Relaxed point defects in SiGaTe (R-3m)

Each is one defect in a periodic cell, named by the atoms that it adds and removes. Nearby atoms may have rearranged, and its site needn't be the most stable one. Unless it was free, the lattice is the bulk crystal's, which may come from another functional.

One interstitial Ga atom (Ga33Si32Te32, charge +2, atomic moments summing to 0.6 μB), relaxed in r2SCAN+rVV10:
97
Lattice="7.9644 -4.5982 -11.6235 0 9.1964 -11.6235 7.9644 4.5982 11.6235" pbc="T T T"
Te 7.982 4.581 -19.195
Te 7.941 2.313 -15.677
Te 5.957 5.761 -15.684
Te 9.904 5.743 -15.593
Ga 7.943 -2.279 -14.38
Ga 5.937 1.171 -14.393
Ga 9.929 1.165 -14.383
Ga 3.966 4.593 -14.402
Ga 1.971 8.062 -14.384
Ga 5.949 8.061 -14.385
Ga 7.863 4.569 -14.335
Ga 11.921 4.578 -14.343
Ga 9.899 8.081 -14.341
Ga 13.941 8.083 -14.34
Si 7.958 -2.298 -11.986
Si 5.959 1.157 -11.997
Si 9.951 1.153 -11.989
Si 3.982 4.588 -12.004
Si 11.943 4.594 -11.956
Si 1.988 8.043 -11.99
Si 5.975 8.044 -11.993
Si 9.948 8.049 -11.955
Si 13.937 8.049 -11.954
Si 7.952 4.595 -11.947
Si 7.954 0.005 -11.299
Si 9.952 3.442 -11.255
Si 3.985 6.887 -11.299
Si 7.957 6.897 -11.255
Si 11.945 6.896 -11.257
Si 5.962 3.443 -11.245
Ga 7.886 0.033 -8.912
Ga 9.965 3.43 -8.86
Ga 3.999 6.794 -8.912
Ga 7.979 6.874 -8.863
Ga 11.965 6.878 -8.862
Ga 5.965 3.427 -8.848
Te 9.928 -1.138 -7.676
Te 4.003 9.149 -7.655
Te 5.98 -1.164 -7.561
Te 7.968 2.287 -7.563
Te 11.966 2.29 -7.571
Te 2.008 5.732 -7.571
Te 5.983 5.735 -7.563
Te 9.968 5.732 -7.57
Te 13.957 5.734 -7.573
Te 7.984 9.178 -7.569
Te 11.964 9.181 -7.571
Te 3.991 2.288 -7.52
Te 3.964 0.015 -4.052
Te 7.943 0.019 -4.054
Te 1.972 3.462 -4.051
Te 5.96 3.464 -4.053
Te 9.945 3.461 -4.06
Te 13.92 3.464 -4.052
Te 3.962 6.906 -4.054
Te 7.959 6.909 -4.06
Te 11.937 6.908 -4.103
Te 9.949 10.361 -4.062
Te 11.926 0.048 -3.968
Te 6.001 10.335 -3.945
Ga 3.963 2.319 -2.761
Ga 7.949 2.322 -2.76
Ga 5.961 5.767 -2.763
Ga 9.963 5.77 -2.775
Ga 11.929 2.402 -2.71
Ga 8.043 9.163 -2.711
Si 3.984 2.3 -0.366
Si 7.971 2.3 -0.368
Si 5.976 5.754 -0.368
Si 9.966 5.754 -0.378
Si 11.943 2.309 -0.324
Si 7.975 9.191 -0.323
Si 1.991 1.147 0.331
Si 5.98 1.147 0.332
Si 3.985 4.602 0.332
Si 7.976 4.602 0.324
Si 9.953 1.153 0.369
Si 13.94 1.153 0.367
Si 11.947 4.608 0.381
Si 5.977 8.043 0.366
Si 9.97 8.04 0.374
Si 7.97 11.495 0.363
Ga 1.987 1.114 2.718
Ga 6.03 1.116 2.717
Ga 4.007 4.618 2.719
Ga 8.066 4.628 2.711
Ga 9.978 1.135 2.762
Ga 13.957 1.134 2.762
Ga 11.962 4.603 2.779
Ga 6 8.032 2.76
Ga 9.991 8.025 2.77
Ga 7.985 11.476 2.756
Te 6.024 3.453 3.969
Te 9.971 3.435 4.061
Te 7.988 6.883 4.054
Ga 3.984 2.298 5.812
Te 7.946 4.615 7.572

Si in place of one Ga atom (Ga31Si33Te32, charge +1), relaxed in r2SCAN+rVV10:
96
Lattice="7.9644 -4.5982 -11.6235 0 9.1964 -11.6235 7.9644 4.5982 11.6235" pbc="T T T"
Te 7.964 4.59 -19.21
Te 7.965 2.356 -15.579
Te 6.017 5.732 -15.579
Te 9.908 5.733 -15.581
Ga 7.96 -2.286 -14.366
Si 7.959 4.608 -14.373
Ga 1.977 8.07 -14.367
Ga 13.932 8.064 -14.367
Ga 5.919 1.139 -14.342
Ga 9.999 1.133 -14.339
Ga 3.929 4.581 -14.339
Ga 11.984 4.581 -14.34
Ga 5.964 8.118 -14.343
Ga 9.941 8.114 -14.343
Si 7.964 -2.3 -11.983
Si 5.97 1.142 -11.965
Si 9.961 1.138 -11.961
Si 3.966 4.603 -11.961
Si 7.965 4.602 -12.007
Si 11.962 4.602 -11.963
Si 1.986 8.054 -11.983
Si 5.962 8.062 -11.964
Si 9.961 8.059 -11.966
Si 13.941 8.052 -11.983
Si 7.966 -0.007 -11.258
Si 5.968 3.447 -11.286
Si 9.964 3.446 -11.288
Si 3.974 6.904 -11.258
Si 7.963 6.907 -11.287
Si 11.955 6.902 -11.262
Ga 7.971 -0.021 -8.87
Ga 6.002 3.449 -8.893
Ga 9.939 3.45 -8.895
Ga 3.981 6.885 -8.871
Ga 7.968 6.866 -8.894
Ga 11.961 6.884 -8.874
Te 5.973 -1.165 -7.579
Te 9.96 -1.166 -7.576
Te 3.996 2.295 -7.62
Te 7.967 2.291 -7.591
Te 11.937 2.299 -7.62
Te 1.987 5.742 -7.574
Te 5.977 5.739 -7.59
Te 9.954 5.74 -7.595
Te 13.947 5.741 -7.575
Te 3.978 9.186 -7.576
Te 7.968 9.177 -7.615
Te 11.953 9.185 -7.578
Te 3.977 0.003 -4.057
Te 11.941 0 -4.055
Te 1.977 3.47 -4.06
Te 13.95 3.467 -4.058
Te 5.954 10.362 -4.056
Te 9.965 10.367 -4.052
Te 7.958 0.016 -4.043
Te 5.974 3.464 -4.045
Te 9.951 3.463 -4.044
Te 3.987 6.903 -4.039
Te 7.964 6.915 -4.045
Te 11.94 6.908 -4.043
Ga 3.981 2.322 -2.751
Ga 11.938 2.32 -2.753
Ga 7.959 2.329 -2.735
Ga 5.986 5.759 -2.734
Ga 9.936 5.759 -2.736
Ga 7.956 9.212 -2.748
Si 3.975 2.299 -0.363
Si 11.953 2.299 -0.364
Si 7.964 9.208 -0.36
Si 7.963 2.3 -0.349
Si 5.975 5.751 -0.348
Si 9.956 5.753 -0.349
Si 13.941 1.15 0.36
Si 1.989 1.15 0.362
Si 5.969 1.162 0.373
Si 9.962 1.16 0.367
Si 3.992 4.59 0.37
Si 7.968 4.598 0.366
Si 11.942 4.591 0.365
Si 5.988 8.046 0.372
Si 9.944 8.048 0.374
Si 7.965 11.501 0.361
Ga 1.995 1.134 2.747
Ga 13.942 1.135 2.745
Ga 7.97 11.484 2.746
Ga 5.967 1.147 2.758
Ga 9.973 1.146 2.753
Ga 3.996 4.572 2.756
Ga 7.97 4.585 2.754
Ga 11.946 4.571 2.751
Ga 6 8.036 2.758
Ga 9.942 8.037 2.759
Te 5.981 3.441 4.061
Te 9.953 3.441 4.056
Te 7.968 6.877 4.064
Te 7.955 4.613 7.574

Te in place of one Si atom (Ga32Si31Te33, charge +2), relaxed in r2SCAN+rVV10:
96
Lattice="7.9644 -4.5982 -11.6235 0 9.1964 -11.6235 7.9644 4.5982 11.6235" pbc="T T T"
Te 7.962 4.59 -19.199
Te 7.973 2.221 -15.703
Te 5.88 5.813 -15.704
Te 10.037 5.796 -15.706
Ga 7.954 4.616 -14.772
Ga 7.958 -2.286 -14.38
Ga 5.93 1.139 -14.389
Ga 10.003 1.135 -14.391
Ga 3.925 4.587 -14.388
Ga 11.991 4.579 -14.393
Ga 1.974 8.068 -14.38
Ga 13.934 8.065 -14.379
Si 7.961 -2.306 -11.993
Si 5.958 1.095 -12.002
Si 9.975 1.083 -12.005
Si 3.916 4.627 -12.003
Te 7.976 4.594 -12.041
Si 12.016 4.616 -12.007
Si 1.972 8.058 -11.993
Si 5.915 8.09 -12.004
Si 9.997 8.089 -12.003
Si 13.943 8.054 -11.992
Si 7.966 -0.015 -11.255
Si 3.956 6.911 -11.25
Si 11.96 6.903 -11.254
Si 5.753 3.335 -11.181
Si 10.189 3.315 -11.184
Si 7.953 7.145 -11.181
Ga 7.971 -0.038 -8.87
Ga 3.955 6.897 -8.865
Ga 11.977 6.893 -8.87
Ga 5.972 3.44 -8.802
Ga 9.981 3.425 -8.803
Ga 7.966 6.897 -8.802
Te 5.976 -1.16 -7.579
Te 9.964 -1.158 -7.578
Te 3.97 2.279 -7.576
Te 7.969 2.274 -7.587
Te 11.978 2.275 -7.567
Te 1.984 5.735 -7.573
Te 9.971 5.743 -7.588
Te 13.941 5.73 -7.574
Te 5.955 5.752 -7.579
Te 3.979 9.188 -7.575
Te 7.968 9.208 -7.572
Te 11.948 9.184 -7.579
Te 3.961 0.029 -4.062
Te 7.962 0.015 -4.059
Te 11.954 0.024 -4.058
Te 1.993 3.444 -4.061
Te 13.931 3.446 -4.059
Te 5.981 3.457 -4.06
Te 9.956 3.461 -4.057
Te 3.999 6.897 -4.063
Te 7.97 6.911 -4.062
Te 11.941 6.907 -4.062
Te 5.985 10.365 -4.062
Te 9.936 10.369 -4.062
Ga 5.958 -1.076 -2.766
Ga 9.954 -1.091 -2.766
Ga 3.991 2.323 -2.757
Ga 7.967 2.325 -2.755
Ga 11.935 2.319 -2.753
Ga 5.996 5.751 -2.758
Ga 9.943 5.756 -2.756
Ga 7.96 9.202 -2.76
Si 3.976 2.295 -0.372
Si 7.967 2.304 -0.369
Si 11.952 2.299 -0.369
Si 5.986 5.744 -0.372
Si 9.954 5.746 -0.37
Si 7.967 9.207 -0.374
Si 13.937 1.149 0.36
Si 1.989 1.152 0.362
Si 5.973 1.178 0.37
Si 9.963 1.175 0.365
Si 4.016 4.578 0.368
Si 7.972 4.595 0.36
Si 11.928 4.581 0.366
Si 6.009 8.03 0.369
Si 9.93 8.034 0.371
Si 7.96 11.495 0.364
Ga 1.989 1.136 2.749
Ga 13.942 1.134 2.746
Ga 7.976 4.579 2.749
Ga 5.965 1.143 2.758
Ga 9.973 1.145 2.751
Ga 3.999 4.571 2.756
Ga 11.95 4.571 2.752
Ga 6.002 8.032 2.757
Ga 9.945 8.036 2.759
Ga 7.963 11.485 2.75
Te 5.985 3.438 4.055
Te 9.959 3.438 4.055
Te 7.972 6.872 4.058
Te 7.956 4.614 7.567

One interstitial Ga atom (Ga33Si32Te32, charge +1), relaxed in r2SCAN+rVV10:
97
Lattice="7.9644 -4.5982 -11.6235 0 9.1964 -11.6235 7.9644 4.5982 11.6235" pbc="T T T"
Te 7.969 4.586 -19.195
Te 7.953 2.305 -15.68
Te 5.965 5.756 -15.685
Te 9.912 5.738 -15.595
Ga 7.957 -2.28 -14.378
Ga 5.951 1.172 -14.382
Ga 9.944 1.161 -14.381
Ga 3.979 4.597 -14.388
Ga 1.988 8.058 -14.38
Ga 5.961 8.056 -14.381
Ga 7.868 4.556 -14.335
Ga 11.938 4.578 -14.341
Ga 9.91 8.077 -14.338
Ga 13.961 8.078 -14.34
Si 7.959 -2.298 -11.993
Si 5.962 1.156 -11.995
Si 9.954 1.155 -11.995
Si 3.983 4.591 -12
Si 7.958 4.595 -11.952
Si 11.944 4.593 -11.962
Si 1.987 8.045 -11.993
Si 5.976 8.046 -11.995
Si 9.948 8.048 -11.96
Si 13.94 8.048 -11.961
Si 7.959 0.005 -11.295
Si 3.984 6.89 -11.296
Si 7.958 6.897 -11.252
Si 11.946 6.895 -11.261
Si 5.966 3.444 -11.247
Si 9.954 3.441 -11.248
Ga 7.878 0.037 -8.914
Ga 5.961 3.426 -8.859
Ga 9.953 3.431 -8.862
Ga 3.985 6.789 -8.914
Ga 7.964 6.872 -8.866
Ga 11.954 6.881 -8.873
Te 9.914 -1.137 -7.662
Te 3.989 9.149 -7.655
Te 5.968 -1.16 -7.563
Te 7.957 2.288 -7.56
Te 11.952 2.287 -7.571
Te 1.997 5.729 -7.572
Te 5.968 5.73 -7.563
Te 9.96 5.738 -7.575
Te 13.943 5.739 -7.575
Te 7.972 9.181 -7.576
Te 11.95 9.182 -7.575
Te 3.982 2.289 -7.538
Ga 3.986 11.494 -5.812
Te 9.962 3.467 -4.06
Te 13.932 3.468 -4.052
Te 3.976 6.91 -4.053
Te 7.971 6.909 -4.063
Te 11.947 6.907 -4.087
Te 9.961 10.357 -4.061
Te 3.978 0.015 -4.049
Te 7.957 0.016 -4.049
Te 11.939 0.046 -3.969
Te 1.987 3.457 -4.049
Te 5.968 3.458 -4.049
Te 6.015 10.333 -3.96
Ga 7.965 2.325 -2.758
Ga 5.975 5.765 -2.762
Ga 9.968 5.771 -2.766
Ga 3.974 2.316 -2.75
Ga 11.944 2.406 -2.709
Ga 8.053 9.159 -2.709
Si 3.983 2.301 -0.362
Si 7.97 2.3 -0.372
Si 5.975 5.755 -0.375
Si 9.963 5.753 -0.377
Si 11.944 2.306 -0.328
Si 7.97 9.192 -0.328
Si 1.988 1.148 0.337
Si 5.981 1.148 0.337
Si 3.985 4.604 0.338
Si 7.971 4.601 0.328
Si 9.953 1.15 0.37
Si 13.942 1.151 0.369
Si 11.946 4.606 0.375
Si 5.974 8.041 0.371
Si 9.967 8.041 0.371
Si 7.97 11.494 0.369
Ga 1.968 1.12 2.717
Ga 6.018 1.12 2.715
Ga 3.989 4.619 2.718
Ga 8.062 4.641 2.71
Ga 9.968 1.141 2.756
Ga 13.941 1.138 2.756
Ga 11.95 4.599 2.764
Ga 5.984 8.035 2.757
Ga 9.978 8.025 2.758
Ga 7.971 11.477 2.754
Te 6.017 3.461 3.971
Te 9.964 3.44 4.061
Te 7.976 6.891 4.055
Te 7.961 4.61 7.571

Ga in place of one Si atom (Ga33Si31Te32, charge -1), relaxed in r2SCAN+rVV10:
96
Lattice="7.9644 -4.5982 -11.6235 0 9.1964 -11.6235 7.9644 4.5982 11.6235" pbc="T T T"
Te 7.966 4.589 -19.218
Te 7.958 2.297 -15.715
Te 5.957 5.767 -15.73
Te 9.962 5.769 -15.719
Ga 7.955 -2.284 -14.363
Ga 5.988 1.183 -14.365
Ga 9.921 1.187 -14.361
Ga 4.009 4.623 -14.369
Ga 7.953 4.613 -14.36
Ga 11.909 4.626 -14.367
Ga 5.97 8.026 -14.368
Ga 9.947 8.033 -14.366
Ga 1.99 8.063 -14.362
Ga 13.927 8.067 -14.363
Si 7.963 -2.294 -11.979
Si 5.951 1.151 -11.978
Si 9.966 1.16 -11.975
Si 3.985 4.583 -11.981
Ga 7.964 4.602 -11.956
Si 11.943 4.589 -11.979
Si 2.001 8.043 -11.978
Si 13.932 8.046 -11.979
Si 5.987 8.055 -11.98
Si 9.944 8.063 -11.978
Si 7.962 0.009 -11.277
Si 5.956 3.433 -11.266
Si 9.977 3.437 -11.261
Si 3.998 6.888 -11.272
Si 7.968 6.926 -11.262
Si 11.938 6.895 -11.272
Ga 7.968 0.004 -8.894
Ga 5.959 3.421 -8.894
Ga 9.987 3.423 -8.889
Ga 4.003 6.875 -8.891
Ga 7.97 6.925 -8.891
Ga 11.936 6.877 -8.89
Te 5.981 -1.154 -7.592
Te 9.946 -1.153 -7.596
Te 7.968 2.295 -7.589
Te 1.999 5.74 -7.593
Te 5.985 5.733 -7.598
Te 9.948 5.735 -7.591
Te 13.932 5.744 -7.594
Te 3.986 9.179 -7.591
Te 11.946 9.181 -7.589
Te 3.974 2.284 -7.545
Te 11.958 2.286 -7.539
Te 7.968 9.211 -7.533
Te 3.986 0.02 -4.021
Te 7.964 0.01 -4.03
Te 11.939 0.019 -4.028
Te 1.994 3.463 -4.017
Te 5.97 3.464 -4.025
Te 9.953 3.462 -4.025
Te 13.928 3.463 -4.022
Te 3.972 6.91 -4.033
Te 7.96 6.915 -4.03
Te 11.945 6.906 -4.035
Te 5.973 10.356 -4.019
Te 9.953 10.353 -4.021
Ga 3.976 2.316 -2.722
Ga 7.957 2.309 -2.734
Ga 11.939 2.314 -2.726
Ga 5.96 5.773 -2.737
Ga 9.952 5.771 -2.738
Ga 7.959 9.215 -2.725
Si 9.951 5.749 -0.354
Si 5.968 5.755 -0.353
Si 3.989 2.304 -0.337
Si 7.964 2.303 -0.349
Si 11.939 2.304 -0.34
Si 7.964 9.19 -0.339
Si 1.992 1.147 0.357
Si 5.971 1.145 0.356
Si 9.96 1.15 0.36
Si 13.938 1.148 0.359
Si 3.976 4.598 0.355
Si 7.96 4.601 0.362
Si 11.945 4.593 0.36
Si 5.969 8.057 0.355
Si 9.959 8.052 0.352
Si 7.966 11.496 0.354
Ga 2.005 1.138 2.742
Ga 5.995 1.123 2.743
Ga 9.948 1.128 2.749
Ga 13.936 1.138 2.744
Ga 3.981 4.609 2.742
Ga 7.97 4.582 2.749
Ga 11.953 4.602 2.747
Ga 5.96 8.031 2.743
Ga 9.979 8.029 2.739
Ga 7.971 11.475 2.739
Te 5.964 3.435 4.025
Te 9.962 3.436 4.036
Te 7.965 6.895 4.024
Te 7.965 4.606 7.59
